Relaxed point defects in Se2In3As (P3m1)

Each is one defect in a periodic cell, named by the atoms that it adds and removes. Nearby atoms may have rearranged, and its site needn't be the most stable one. Unless it was free, the lattice is the bulk crystal's, which may come from another functional.

One interstitial As atom (As10In27Se18, charge +1), relaxed in r2SCAN+rVV10:
55
Lattice="-12.4134 0 0 -6.2067 -10.7503 0 -6.2067 3.5834 11.7762" pbc="T T T"
Se -4.121 -7.116 0.015
Se -8.255 -7.223 0.115
Se -12.318 -7.101 0.098
Se -10.386 -3.529 0.108
Se -6.175 -3.546 0.068
In -2.11 -1.191 0.348
In -14.439 -8.321 1.105
In -8.279 -4.77 1.127
In -6.126 -8.354 1.191
In -4.117 -4.761 1.231
In -6.2 -1.15 1.22
In -10.283 -1.117 1.18
In -10.327 -8.379 1.301
In -12.428 -4.743 1.293
As -14.689 -1.308 2.978
As -14.435 -8.346 3.669
As -8.253 -4.779 3.687
As -10.3 -1.14 3.738
As -18.533 -8.371 3.752
As -16.563 -4.797 3.796
As -6.221 -1.208 3.787
As -10.303 -8.4 3.889
As -12.418 -4.749 3.881
In -12.61 -2.187 4.225
In -14.381 0.901 4.288
In -16.463 -2.347 4.693
In -18.662 -5.988 4.802
In -14.503 -6.02 4.808
In -10.273 -5.941 4.791
In -8.299 -2.435 4.799
In -6.247 1.187 4.807
In -10.243 1.236 4.855
As -12.819 -0.316 6.203
In -16.494 -2.362 7.529
In -18.639 -5.97 7.588
In -14.512 -5.996 7.59
In -10.25 -5.913 7.553
In -8.271 -2.416 7.588
In -10.303 1.193 7.636
In -6.244 1.171 7.587
In -14.374 0.958 8.017
In -12.561 -2.189 8.08
Se -16.563 -4.746 8.746
Se -12.401 -4.734 8.7
Se -18.592 -1.227 8.745
Se -16.497 2.367 8.669
Se -20.656 -4.766 8.87
Se -10.246 -1.169 8.924
Se -12.346 2.425 8.894
Se -8.202 2.425 8.954
Se -14.749 -1.321 9.318
Se -16.754 -7.006 11.628
Se -24.656 -7.071 11.656
Se -20.671 -0.214 11.651
Se -20.642 -7.137 11.764

One interstitial As atom (As10In27Se18, charge +3), loosely relaxed in r2SCAN+rVV10:
55
Lattice="-12.4134 0 0 -6.2067 -10.7503 0 -6.2067 3.5834 11.7762" pbc="T T T"
Se -6.161 -3.502 0.138
Se -14.525 -3.511 0.188
Se -4.148 -0.082 0.171
In -14.469 -8.31 1.014
In -6.255 -8.306 1.048
In -10.354 -1.213 1.008
In -10.366 -8.287 1.164
In -12.37 -4.793 1.243
In -8.342 -4.791 1.176
In -4.151 -4.786 1.343
In -6.278 -1.144 1.367
In -2.016 -1.137 1.375
As -18.68 -8.31 3.613
As -14.41 -8.322 3.58
As -10.325 -1.287 3.575
As -10.341 -8.428 3.741
As -8.264 -4.79 3.744
As -12.4 -4.791 3.817
As -16.543 -4.764 3.881
As -14.453 -1.205 3.913
As -6.206 -1.221 3.905
In -10.334 1.182 4.253
In -18.624 -5.999 4.795
In -14.475 -6.026 4.793
In -10.317 -6.036 4.766
In -12.329 -2.385 4.804
In -8.326 -2.407 4.794
In -14.438 1.228 4.798
In -6.248 1.215 4.785
In -16.533 -2.387 4.922
In -10.309 1.185 6.98
In -10.326 -6.016 7.569
In -18.602 -5.891 7.598
In -14.508 -5.905 7.594
In -12.482 -2.432 7.602
In -8.205 -2.446 7.6
In -14.556 1.107 7.6
In -6.146 1.118 7.591
In -16.554 -2.408 7.695
Se -12.22 2.26 8.621
Se -10.342 -0.972 8.66
Se -8.448 2.273 8.668
Se -12.388 -4.814 8.819
Se -20.699 -4.809 8.859
Se -16.55 -4.805 8.884
Se -18.643 -1.207 8.87
Se -14.464 -1.214 8.877
Se -16.555 2.365 8.854
As -10.359 1.203 10.132
Se -18.593 -3.515 11.724
Se -14.542 -3.535 11.721
Se -16.576 -0.044 11.732
Se -12.484 -7.158 11.774
Se -10.37 -3.474 11.768
Se -14.43 3.578 11.76

One interstitial As atom (As10In27Se18, charge -1), relaxed in r2SCAN+rVV10:
55
Lattice="-12.4134 0 0 -6.2067 -10.7503 0 -6.2067 3.5834 11.7762" pbc="T T T"
Se -16.604 -7.16 0.129
Se -8.218 -7.159 0.124
Se -6.212 -3.511 0.109
In -10.258 -1.123 0.806
In -2.193 -1.098 0.821
In -14.451 -8.32 1.181
In -10.384 -8.316 1.16
In -12.415 -4.745 1.154
In -8.289 -4.746 1.215
In -4.13 -4.744 1.214
In -6.222 -1.083 1.23
In -6.204 -8.405 1.366
As -14.562 -1.181 3.368
As -10.331 -1.218 3.354
As -14.552 -8.486 3.737
As -10.23 -8.469 3.714
As -12.42 -4.957 3.723
As -16.55 -4.766 3.774
As -8.271 -4.771 3.774
As -6.232 -1.172 3.803
As -18.579 -8.42 3.925
In -12.46 -2.454 4.207
In -16.477 -2.33 4.711
In -8.407 -2.332 4.718
In -14.541 -6.1 4.762
In -10.289 -6.084 4.758
In -18.617 -5.977 4.798
In -6.176 1.271 4.777
In -10.372 0.921 4.913
In -14.401 0.973 4.892
As -12.373 -0.83 6.137
In -10.316 -5.958 7.549
In -16.469 -2.301 7.519
In -8.347 -2.306 7.527
In -18.608 -5.965 7.575
In -14.486 -5.95 7.55
In -6.188 1.292 7.583
In -14.577 1.158 7.655
In -10.206 1.153 7.684
In -12.405 -2.208 8.226
Se -20.683 -4.714 8.735
Se -16.531 -4.707 8.732
Se -18.613 -1.164 8.672
Se -12.394 2.357 8.725
Se -12.401 -4.763 8.775
Se -16.592 2.487 8.911
Se -8.187 2.495 8.912
Se -14.691 -1.117 9.135
Se -10.116 -1.14 9.154
Se -20.554 -7.033 11.625
Se -16.723 -7.033 11.611
Se -12.432 -7.022 11.686
Se -18.634 -3.527 11.741
Se -16.547 -0.052 11.716
Se -8.281 -0.026 11.74

One interstitial As atom (As10In27Se18, charge -3), loosely relaxed in r2SCAN+rVV10:
55
Lattice="-12.4134 0 0 -6.2067 -10.7503 0 -6.2067 3.5834 11.7762" pbc="T T T"
Se -6.259 -10.693 0.069
Se -8.261 -7.127 0.087
Se -4.218 -7.137 0.096
Se -6.25 -3.545 0.064
In -12.505 -4.863 0.791
In -14.45 -8.336 1.048
In -10.451 -8.333 1.035
In -6.226 -1.1 1.145
In -8.371 -4.711 1.192
In -4.118 -4.706 1.174
In -10.359 -1.151 1.205
In -6.251 -8.389 1.319
In -2.16 -1.152 1.285
As -12.42 -4.718 3.349
As -10.302 -8.365 3.593
As -14.452 -8.348 3.612
As -16.529 -4.749 3.745
As -10.494 -1.207 3.748
As -6.157 -1.191 3.718
As -8.307 -4.733 3.762
As -14.178 -1.31 3.809
As -18.631 -8.39 3.878
In -14.339 -5.92 4.629
In -10.478 -5.945 4.622
In -18.625 -5.939 4.74
In -16.398 -2.299 4.699
In -8.341 -2.276 4.696
In -6.165 1.24 4.704
In -14.556 1.092 4.818
In -10.248 1.187 4.803
In -12.034 -2.906 5.305
As -12.426 -0.505 6.41
In -14.4 -5.988 7.442
In -10.397 -6.001 7.433
In -18.597 -5.987 7.518
In -16.506 -2.359 7.503
In -8.306 -2.371 7.5
In -6.175 1.249 7.517
In -14.459 1.106 7.615
In -10.367 1.081 7.598
In -12.443 -2.227 8.335
Se -20.722 -4.804 8.648
Se -16.48 -4.793 8.66
Se -18.611 -1.187 8.687
Se -16.601 2.44 8.824
Se -12.395 2.444 8.804
Se -8.194 2.447 8.769
Se -12.404 -4.819 8.86
Se -10.053 -1.201 9.124
Se -14.792 -1.163 9.153
Se -18.671 -3.715 11.412
Se -20.701 -7.142 11.701
Se -16.598 -7.143 11.679
Se -16.551 0.098 11.715
Se -8.4 0.138 11.666

One interstitial As atom (As10In27Se18, charge +2, atomic moments summing to 0.6 μB), loosely relaxed in r2SCAN+rVV10:
55
Lattice="-12.4134 0 0 -6.2067 -10.7503 0 -6.2067 3.5834 11.7762" pbc="T T T"
Se -4.162 -7.096 0.001
Se -8.228 -0.007 0.005
Se -0.066 0.001 0.004
Se -14.51 -3.546 0.121
Se -6.2 -3.546 0.1
Se -4.149 -0.102 0.153
In -10.356 -1.214 1.041
In -14.466 -8.319 1.061
In -10.366 -8.284 1.122
In -6.262 -8.32 1.074
In -12.375 -4.786 1.241
In -8.346 -4.783 1.194
In -4.154 -4.784 1.283
In -6.274 -1.191 1.34
In -2.019 -1.183 1.34
As -18.69 -8.326 3.636
As -14.411 -8.332 3.623
As -10.327 -1.258 3.611
As -10.342 -8.423 3.694
As -16.55 -4.791 3.825
As -12.392 -4.796 3.812
As -8.285 -4.798 3.764
As -14.458 -1.227 3.879
As -6.203 -1.233 3.879
In -10.342 1.201 4.356
In -10.327 -6.051 4.786
In -18.631 -5.997 4.795
In -14.475 -6.006 4.795
In -12.335 -2.393 4.804
In -8.323 -2.409 4.799
In -14.475 1.203 4.785
In -6.213 1.199 4.777
In -16.534 -2.422 4.887
In -10.313 1.258 7.092
In -10.327 -6.003 7.585
In -18.616 -5.922 7.595
In -14.478 -5.922 7.589
In -12.475 -2.397 7.602
In -8.207 -2.409 7.602
In -14.566 1.157 7.577
In -6.108 1.166 7.571
In -16.547 -2.426 7.665
Se -10.342 -0.96 8.679
Se -12.317 2.284 8.654
Se -8.33 2.304 8.665
Se -20.692 -4.781 8.846
Se -12.388 -4.783 8.818
Se -18.613 -1.188 8.835
Se -14.481 -1.191 8.845
Se -16.546 -4.823 8.865
Se -16.54 2.387 8.873
As -10.347 1.214 10.202
Se -18.614 -3.521 11.723
Se -14.529 -3.534 11.72
Se -16.581 -0.037 11.75

One interstitial Se atom (As9In27Se19, charge +2), relaxed in r2SCAN+rVV10:
55
Lattice="-12.4134 0 0 -6.2067 -10.7503 0 -6.2067 3.5834 11.7762" pbc="T T T"
Se -2.105 -3.63 0.014
Se -12.441 -7.252 0.116
Se -6.207 -3.618 0.068
Se -8.317 0.033 0.124
Se -4.087 0.025 0.13
In -6.241 -8.341 0.282
In -12.423 -4.812 1.126
In -10.365 -1.285 1.14
In -6.206 -1.201 1.144
In -8.288 -4.801 1.212
In -4.139 -4.812 1.235
In -2.044 -1.281 1.18
In -14.512 -8.352 1.335
In -10.354 -8.343 1.303
As -18.633 -8.129 2.936
As -12.439 -4.797 3.689
As -10.304 -1.302 3.707
As -6.169 -1.226 3.696
As -16.569 -4.772 3.798
As -8.283 -4.778 3.773
As -14.416 -1.289 3.756
As -14.518 -8.366 3.929
As -10.343 -8.353 3.898
In -14.259 1.238 4.079
In -10.602 1.21 4.07
In -18.633 -6.098 4.691
In -14.478 -5.911 4.822
In -10.384 -5.899 4.803
In -12.347 -2.454 4.842
In -16.547 -2.364 4.816
In -8.195 -2.382 4.812
In -6.214 1.089 4.812
Se -12.378 0.794 6.196
In -18.624 -6.039 7.516
In -14.507 -5.924 7.595
In -10.323 -5.915 7.578
In -12.37 -2.461 7.616
In -16.577 -2.397 7.593
In -8.218 -2.398 7.592
In -6.203 1.051 7.565
In -14.25 1.181 8.185
In -10.569 1.177 8.198
Se -16.511 2.364 8.674
Se -8.304 2.359 8.688
Se -20.643 -4.793 8.768
Se -16.602 -4.791 8.767
Se -12.408 -4.844 8.941
Se -14.448 -1.31 8.878
Se -10.308 -1.313 8.91
Se -18.602 -1.244 8.894
Se -12.418 2.674 9.326
Se -14.733 -3.482 11.64
Se -18.626 3.372 11.638
Se -22.558 -3.506 11.675
Se -16.541 -0.058 11.762

One interstitial Se atom (As9In27Se19, charge +4), relaxed in r2SCAN+rVV10:
55
Lattice="-12.4134 0 0 -6.2067 -10.7503 0 -6.2067 3.5834 11.7762" pbc="T T T"
Se -6.21 -3.581 0.005
Se -12.45 -7.153 0.191
In -6.228 -8.34 0.828
In -10.316 -1.22 0.862
In -2.129 -1.219 0.867
In -8.271 -4.783 1.146
In -4.15 -4.79 1.155
In -6.218 -1.195 1.155
In -14.506 -8.365 1.318
In -10.367 -8.351 1.268
In -12.417 -4.758 1.29
As -18.607 -8.189 3.419
As -10.136 -1.294 3.447
As -14.588 -1.275 3.461
As -16.568 -4.77 3.71
As -8.268 -4.807 3.699
As -6.179 -1.253 3.709
As -14.458 -8.359 3.921
As -10.383 -8.369 3.864
As -12.412 -4.783 3.892
In -12.362 -2.237 4.2
In -14.364 1.149 4.163
In -10.459 1.114 4.187
In -10.283 -5.952 4.817
In -18.617 -5.933 4.788
In -14.557 -5.918 4.823
In -8.197 -2.46 4.799
In -16.548 -2.415 4.797
In -6.205 1.059 4.824
Se -12.392 -0.01 6.292
In -18.619 -5.9 7.572
In -14.595 -5.885 7.564
In -10.233 -5.897 7.559
In -16.609 -2.421 7.579
In -8.191 -2.439 7.584
In -6.201 1.057 7.563
In -12.396 -2.191 8.185
In -14.349 1.132 8.168
In -10.485 1.114 8.159
Se -12.408 -4.736 8.691
Se -16.549 2.396 8.699
Se -8.285 2.39 8.67
Se -20.64 -4.763 8.867
Se -16.601 -4.746 8.863
Se -18.609 -1.249 8.867
Se -14.656 -1.267 9.094
Se -10.132 -1.285 9.096
Se -12.415 2.597 9.095
Se -12.426 -7.193 11.585
Se -16.63 -7.088 11.747
Se -14.593 -3.568 11.737
Se -16.577 -0.094 11.746
Se -20.634 -7.085 11.759
Se -22.673 -3.581 11.76
Se -20.672 -0.094 11.761

One interstitial Se atom (As9In27Se19, charge -2), loosely relaxed in r2SCAN+rVV10:
55
Lattice="-12.4134 0 0 -6.2067 -10.7503 0 -6.2067 3.5834 11.7762" pbc="T T T"
Se -18.58 -10.698 0.018
Se -10.322 -10.708 0.017
Se -4.108 -7.108 0
Se -14.462 -3.547 0.027
Se -6.151 -3.543 0.089
In -14.337 -8.268 0.957
In -10.322 -8.281 1.107
In -6.185 -8.31 1.123
In -12.344 -4.754 1.096
In -10.301 -1.147 1.13
In -4.078 -4.768 1.23
In -8.234 -4.734 1.224
In -6.18 -1.127 1.206
In -2.037 -1.148 1.172
As -14.355 -8.31 3.484
As -18.674 -8.364 3.676
As -10.317 -8.354 3.667
As -12.353 -4.779 3.658
As -10.303 -1.257 3.688
As -14.446 -1.21 3.745
As -16.465 -4.832 3.796
As -8.197 -4.774 3.785
As -6.164 -1.145 3.772
In -10.28 1.224 4.362
In -18.548 -6.03 4.823
In -14.351 -6.037 4.81
In -10.305 -5.978 4.753
In -16.526 -2.414 4.771
In -12.372 -2.422 4.787
In -8.227 -2.361 4.809
In -14.505 1.181 4.808
In -6.202 1.279 4.803
Se -9.408 1.821 6.659
In -11.509 0.522 7.272
In -18.562 -6.115 7.606
In -14.338 -6.1 7.624
In -10.29 -5.954 7.554
In -16.571 -2.426 7.557
In -12.372 -2.387 7.577
In -8.319 -2.316 7.593
In -14.519 1.197 7.595
In -6.261 1.332 7.611
Se -20.616 -4.761 8.716
Se -16.475 -4.847 8.707
Se -18.605 -1.137 8.717
Se -12.319 -4.749 8.796
Se -14.529 -1.243 8.76
Se -16.518 2.436 8.799
Se -10.323 -1.35 8.961
Se -12.575 2.417 8.986
Se -7.897 2.584 9.195
Se -18.492 -3.485 11.566
Se -20.632 -7.138 11.754
Se -14.446 -3.494 11.753
Se -16.464 0.041 11.759

One interstitial Se atom (As9In27Se19, charge -4), loosely relaxed in r2SCAN+rVV10:
55
Lattice="-12.4134 0 0 -6.2067 -10.7503 0 -6.2067 3.5834 11.7762" pbc="T T T"
Se -10.467 -10.662 0.106
Se -12.469 -7.213 0.057
In -6.259 -8.302 0.864
In -12.452 -4.793 1.09
In -4.166 -4.779 1.07
In -8.331 -4.743 1.078
In -2.139 -1.13 1.138
In -10.377 -1.133 1.184
In -14.645 -8.319 1.254
In -6.319 -1.174 1.252
In -10.439 -8.321 1.368
As -18.58 -8.338 3.447
As -16.486 -4.852 3.645
As -8.243 -4.68 3.641
As -14.149 -8.733 3.74
As -12.458 -4.836 3.658
As -14.596 -1.18 3.7
As -10.445 -1.169 3.749
As -6.351 -0.726 3.761
As -10.498 -8.406 3.924
In -16.814 -2.388 4.533
In -14.453 -6.276 4.631
In -18.62 -6.006 4.634
In -14.408 1.293 4.618
In -10.301 1.331 4.646
In -10.293 -5.932 4.675
In -12.529 -2.438 4.676
In -8.236 -2.263 4.69
In -4.904 0.581 6.132
Se -7.431 0.904 6.61
In -16.576 -2.294 7.343
In -14.507 -6.012 7.434
In -14.363 1.261 7.422
In -18.65 -5.956 7.451
In -10.308 -5.891 7.459
In -12.397 -2.375 7.458
In -8.185 -2.25 7.468
In -10.302 1.366 7.459
Se -16.548 -4.701 8.549
Se -14.454 -1.162 8.628
Se -10.35 -1.104 8.618
Se -16.47 2.462 8.579
Se -12.428 -4.76 8.681
Se -20.683 -4.723 8.676
Se -12.426 2.467 8.772
Se -18.548 -1.581 8.973
Se -15.037 -7.936 9.14
In -6.554 1.213 9.258
Se -10.358 -3.515 11.567
Se -20.781 -7.141 11.744
Se -14.68 -3.545 11.713
Se -16.619 0.076 11.744
Se -12.458 0.052 11.745
Se -8.277 0.078 11.711
Se -6.249 3.527 11.673

One interstitial Se atom (As9In27Se19, charge -1, atomic moments summing to 0.6 μB), loosely relaxed in r2SCAN+rVV10:
55
Lattice="-12.4134 0 0 -6.2067 -10.7503 0 -6.2067 3.5834 11.7762" pbc="T T T"
Se -10.323 -10.723 0.019
Se -14.455 -3.556 0.035
Se -6.143 -3.549 0.095
In -14.363 -8.28 1.019
In -10.304 -8.303 1.121
In -6.196 -8.315 1.051
In -12.337 -4.75 1.119
In -10.314 -1.158 1.094
In -4.075 -4.774 1.235
In -8.228 -4.744 1.222
In -2.045 -1.164 1.179
In -6.183 -1.139 1.213
As -18.653 -8.378 3.619
As -14.4 -8.336 3.561
As -10.316 -8.353 3.682
As -12.339 -4.781 3.677
As -14.465 -1.214 3.743
As -10.311 -1.23 3.663
As -16.469 -4.829 3.794
As -8.184 -4.781 3.78
As -6.171 -1.163 3.771
In -10.32 1.214 4.476
In -12.375 -2.403 4.75
In -18.542 -6.057 4.793
In -14.359 -6.023 4.797
In -10.286 -5.974 4.757
In -16.537 -2.42 4.78
In -8.253 -2.366 4.777
In -14.476 1.187 4.764
In -6.193 1.253 4.787
Se -9.324 1.901 6.844
In -11.405 0.601 7.407
In -12.417 -2.444 7.538
In -18.556 -6.097 7.578
In -14.34 -5.989 7.594
In -10.291 -5.953 7.554
In -16.58 -2.42 7.565
In -8.311 -2.328 7.561
In -14.558 1.201 7.556
In -6.192 1.299 7.584
Se -20.613 -4.759 8.714
Se -16.488 -4.837 8.734
Se -14.504 -1.223 8.738
Se -18.627 -1.138 8.735
Se -12.313 -4.738 8.817
Se -16.505 2.432 8.805
Se -10.386 -1.365 8.911
Se -12.62 2.404 8.969
Se -7.865 2.625 9.106
Se -18.505 -3.501 11.641
Se -12.409 -7.15 11.741
Se -14.471 -3.487 11.726
Se -20.626 -7.13 11.756
Se -10.294 -3.52 11.757
Se -16.462 0.017 11.756

In in place of one As atom (As8In28Se18, charge +2), relaxed in r2SCAN+rVV10:
54
Lattice="-12.4134 0 0 -6.2067 -10.7503 0 -6.2067 3.5834 11.7762" pbc="T T T"
Se -12.447 -7.131 0.034
Se -10.383 -3.506 0.023
Se -6.229 -3.524 0.001
Se -2.073 -3.523 0.016
In -6.278 -8.181 0.816
In -14.546 -8.314 1.117
In -10.348 -8.316 1.113
In -8.307 -4.727 1.109
In -4.152 -4.74 1.093
In -10.378 -1.099 1.124
In -2.066 -1.11 1.097
In -12.43 -4.736 1.162
In -6.228 -1.144 1.166
In -18.527 -8.527 3.531
As -14.578 -8.371 3.703
As -10.241 -8.366 3.696
As -16.538 -4.86 3.682
As -12.407 -4.826 3.724
As -8.267 -4.818 3.689
As -14.424 -1.207 3.684
As -10.375 -1.2 3.702
As -6.198 -1.184 3.728
In -14.463 -6.005 4.805
In -10.333 -5.988 4.787
In -12.396 -2.456 4.793
In -16.553 -2.409 4.756
In -8.274 -2.39 4.763
In -6.212 1.213 4.766
In -18.629 -5.787 4.93
In -14.643 1.027 5.015
In -10.204 1.025 5.055
In -14.468 -6.005 7.588
In -10.333 -5.996 7.572
In -16.533 -2.408 7.556
In -12.391 -2.414 7.582
In -8.264 -2.404 7.563
In -6.19 1.197 7.573
In -18.612 -6.039 7.71
In -14.492 1.147 7.775
In -10.261 1.122 7.797
Se -20.68 -4.795 8.783
Se -16.536 -4.796 8.78
Se -12.398 -4.804 8.784
Se -14.465 -1.27 8.836
Se -18.6 -1.207 8.753
Se -16.562 2.397 8.839
Se -10.32 -1.29 8.868
Se -12.387 2.339 8.868
Se -8.209 2.394 8.868
Se -10.281 -3.476 11.609
Se -14.642 -3.446 11.587
Se -12.426 -7.132 11.684
Se -20.7 -7.12 11.767
Se -16.582 -7.123 11.77

In in place of one As atom (As8In28Se18, charge +4), loosely relaxed in r2SCAN+rVV10:
54
Lattice="-12.4134 0 0 -6.2067 -10.7503 0 -6.2067 3.5834 11.7762" pbc="T T T"
Se -12.433 -7.156 0.019
Se -10.347 -3.557 0.035
Se -2.073 -3.55 0.031
Se -18.623 -10.547 0.652
In -14.489 -8.406 1.11
In -10.361 -8.396 1.099
In -4.169 -4.762 1.128
In -6.213 -1.198 1.141
In -12.418 -4.778 1.162
In -8.244 -4.757 1.156
In -10.157 -1.256 1.224
In -2.265 -1.25 1.225
In -12.412 0.988 3.248
As -14.461 -8.326 3.675
As -10.351 -8.331 3.668
As -16.557 -4.892 3.694
As -8.222 -4.862 3.718
As -12.389 -4.757 3.724
As -6.203 -1.207 3.705
As -14.51 -1.135 3.809
As -10.323 -1.116 3.8
In -14.432 -5.956 4.758
In -10.34 -5.96 4.754
In -16.643 -2.491 4.828
In -8.204 -2.454 4.834
In -12.408 -2.41 4.774
In -6.206 1.167 4.792
In -18.602 -6.031 4.861
In -14.766 1.224 5.07
In -10.055 1.234 5.078
In -14.606 -6.087 7.533
In -10.21 -6.089 7.532
In -12.409 -2.256 7.545
In -16.586 -2.43 7.616
In -8.243 -2.42 7.623
In -6.203 1.164 7.602
In -18.619 -6.094 7.674
In -14.537 1.184 7.849
In -10.306 1.178 7.852
Se -12.408 -4.806 8.585
Se -20.657 -4.834 8.799
Se -16.571 -4.841 8.801
Se -14.495 -1.253 8.839
Se -18.616 -1.208 8.842
Se -10.322 -1.25 8.853
Se -12.417 2.333 8.934
Se -16.629 2.41 8.929
Se -8.202 2.397 8.912
In -12.434 -4.594 11.205
Se -10.135 -3.455 11.574
Se -14.728 -3.425 11.562
Se -20.678 -7.175 11.718
Se -16.576 -7.174 11.72
Se -12.418 0.014 11.747

In in place of one As atom (As8In28Se18, charge -2), loosely relaxed in r2SCAN+rVV10:
54
Lattice="-12.4134 0 0 -6.2067 -10.7503 0 -6.2067 3.5834 11.7762" pbc="T T T"
Se -12.425 -7.141 0.034
Se -2.094 -3.574 0.032
Se -6.231 -3.57 0.072
Se -10.348 -3.54 0.061
Se -8.304 0.013 0.08
Se -4.176 -0.002 0.064
In -6.211 -8.334 0.874
In -14.527 -8.314 1.175
In -10.343 -8.33 1.18
In -12.428 -4.753 1.173
In -8.308 -4.811 1.204
In -4.149 -4.802 1.183
In -6.241 -1.187 1.242
In -2.059 -1.173 1.184
In -10.426 -1.145 1.225
In -18.733 -8.592 3.503
As -10.401 -8.415 3.741
As -14.419 -8.341 3.733
As -16.563 -4.907 3.737
As -12.33 -4.747 3.74
As -14.591 -1.357 3.737
As -8.189 -4.843 3.757
As -6.251 -1.258 3.804
As -10.343 -1.102 3.781
In -10.28 -6.023 4.75
In -14.564 1.051 4.748
In -18.59 -6.222 4.768
In -14.403 -5.945 4.759
In -16.63 -2.555 4.802
In -8.361 -2.468 4.763
In -12.407 -2.335 4.757
In -6.223 1.148 4.808
In -10.338 1.349 4.779
In -18.574 -6.004 7.534
In -10.288 -6.024 7.546
In -14.494 1.113 7.517
In -10.289 1.155 7.539
In -14.432 -6.007 7.559
In -16.52 -2.479 7.596
In -12.391 -2.411 7.551
In -8.257 -2.447 7.56
In -6.172 1.166 7.602
Se -12.41 2.316 8.741
Se -16.488 -4.857 8.828
Se -20.658 -4.834 8.795
Se -12.353 -4.805 8.778
Se -14.462 -1.262 8.804
Se -18.587 -1.243 8.795
Se -10.326 -1.229 8.784
Se -16.512 2.363 8.806
Se -8.234 2.378 8.812
Se -14.63 -3.499 11.642
Se -10.23 -3.488 11.623
Se -6.241 3.436 11.632

In in place of one As atom (As8In28Se18, charge +1, atomic moments summing to 0.6 μB), relaxed in r2SCAN+rVV10:
54
Lattice="-12.4134 0 0 -6.2067 -10.7503 0 -6.2067 3.5834 11.7762" pbc="T T T"
Se -14.492 -10.71 0.018
Se -10.371 -10.714 0.01
Se -10.372 -3.534 0.021
Se -6.219 -3.537 0.026
Se -2.084 -3.544 0.039
Se -12.441 -7.144 0.05
In -6.251 -8.263 0.816
In -14.545 -8.316 1.149
In -10.327 -8.315 1.119
In -8.297 -4.752 1.132
In -10.384 -1.127 1.133
In -2.058 -1.125 1.106
In -4.155 -4.762 1.151
In -12.423 -4.743 1.17
In -6.228 -1.156 1.186
In -18.52 -8.384 3.526
As -14.591 -8.393 3.731
As -10.235 -8.356 3.701
As -16.586 -4.838 3.729
As -12.439 -4.834 3.731
As -8.293 -4.765 3.702
As -10.329 -1.261 3.702
As -14.407 -1.189 3.688
As -6.174 -1.172 3.746
In -14.506 -6.01 4.794
In -10.34 -5.97 4.774
In -12.384 -2.452 4.779
In -16.527 -2.401 4.761
In -8.241 -2.389 4.786
In -6.206 1.23 4.762
In -18.709 -5.896 4.9
In -10.326 1.004 4.966
In -14.591 1.062 4.991
In -14.479 -5.999 7.578
In -10.322 -5.983 7.563
In -16.525 -2.4 7.562
In -12.386 -2.404 7.571
In -8.267 -2.406 7.58
In -6.186 1.203 7.567
In -18.616 -5.985 7.667
In -10.29 1.134 7.714
In -14.46 1.17 7.752
Se -20.69 -4.787 8.812
Se -16.531 -4.782 8.793
Se -12.4 -4.799 8.772
Se -18.596 -1.197 8.759
Se -14.452 -1.248 8.828
Se -16.544 2.4 8.82
Se -8.234 2.384 8.832
Se -10.326 -1.262 8.856
Se -12.375 2.374 8.857
Se -12.424 -7.197 11.637
Se -14.614 -3.462 11.597
Se -10.273 -3.475 11.628

In in place of one As atom (As8In28Se18, charge +3, atomic moments summing to 0.6 μB), loosely relaxed in r2SCAN+rVV10:
54
Lattice="-12.4134 0 0 -6.2067 -10.7503 0 -6.2067 3.5834 11.7762" pbc="T T T"
Se -12.459 -7.132 0.02
Se -10.374 -3.544 0.03
Se -2.137 -3.503 0.111
Se -18.599 -10.529 0.662
In -14.5 -8.4 1.133
In -10.379 -8.361 1.107
In -6.197 -1.205 1.126
In -12.451 -4.749 1.162
In -8.279 -4.749 1.166
In -4.194 -4.764 1.255
In -10.139 -1.258 1.263
In -2.253 -1.19 1.317
In -18.518 -9.591 3.234
As -14.463 -8.373 3.698
As -10.449 -8.273 3.671
As -8.235 -4.931 3.718
As -12.521 -4.694 3.724
As -6.121 -1.24 3.692
As -16.735 -4.98 3.81
As -10.176 -1.281 3.836
As -14.447 -0.934 3.881
In -18.805 -6.522 4.741
In -14.527 -5.988 4.743
In -10.441 -5.876 4.713
In -8.074 -2.569 4.82
In -16.557 -2.501 4.83
In -12.386 -2.339 4.76
In -6.207 1.122 4.796
In -20.886 -9.208 5.033
In -10.069 1.089 5.021
In -14.6 -6.093 7.526
In -10.223 -6.063 7.497
In -12.38 -2.25 7.536
In -18.613 -6.111 7.561
In -8.2 -2.454 7.602
In -16.563 -2.421 7.621
In -6.196 1.158 7.6
In -14.503 1.225 7.811
In -10.292 1.16 7.798
Se -12.415 -4.791 8.593
Se -20.642 -4.866 8.775
Se -16.589 -4.847 8.768
Se -10.274 -1.268 8.835
Se -14.472 -1.213 8.812
Se -18.599 -1.211 8.85
Se -12.376 2.335 8.925
Se -16.62 2.427 8.896
Se -8.2 2.383 8.901
In -12.435 -4.583 11.22
Se -14.741 -3.417 11.552
Se -10.149 -3.428 11.622
Se -20.669 -7.173 11.73
Se -16.554 -7.149 11.745
Se -12.414 -0.013 11.772
